Relaxed surfaces of SnTe (R3m)

Miller indices refer to the conventional cell with roughly a = 4.4 Å, c = 11.0 Å. A slab's termination, or an adsorbate's site, needn't be the most stable one. Unless it was free, the lattice is the bulk crystal's, which may come from another functional.

A (12-32) slab (11 Sn and 11 Te atoms), relaxed in r2SCAN+rVV10 with the first 10 atoms held:
22
Lattice="6.3454 0 0 3.0973 7.1164 0 0 0 28.4653" pbc="T T F"
Sn 3.097 5.714 11.383
Te 6.174 5.841 11.425
Sn 6.294 2.874 12.797
Te 3.026 3.001 12.839
Sn 3.147 0.034 14.212
Te 6.224 0.161 14.254
Sn 3.097 4.311 15.626
Te 6.174 4.437 15.668
Sn 6.294 1.471 17.04
Te 3.026 1.597 17.082
Te 3.06 0.165 7.236
Sn 0.103 0.06 7.422
Te 2.994 4.479 8.577
Sn 6.307 4.668 8.64
Sn 3.17 1.478 9.906
Te 6.222 1.536 9.977
Te 2.979 5.87 18.474
Sn 6.272 5.824 18.589
Sn 3.167 2.72 19.87
Te 6.189 2.916 19.889
Sn 6.425 0.217 21.044
Te 3.03 0.129 21.244

A (10-11) slab (8 Sn and 8 Te atoms), relaxed in r2SCAN+rVV10 with the first 6 atoms held:
16
Lattice="4.4691 0 0 0 7.8227 0 0 0 28.8949" pbc="T T F"
Te 0 0.115 12.567
Te 2.235 4.026 12.567
Sn 0 2.554 14.447
Sn 2.235 6.466 14.447
Te 2.235 1.392 16.22
Te 0 5.303 16.22
Sn 0 0.244 7.473
Te 0 2.762 8.908
Te 2.235 6.694 8.899
Sn 2.235 1.477 10.587
Sn 0 5.32 10.941
Sn 2.235 3.892 17.87
Sn 0 7.779 18.239
Te 0 2.695 19.885
Te 2.235 6.612 19.925
Sn 2.235 1.314 21.327
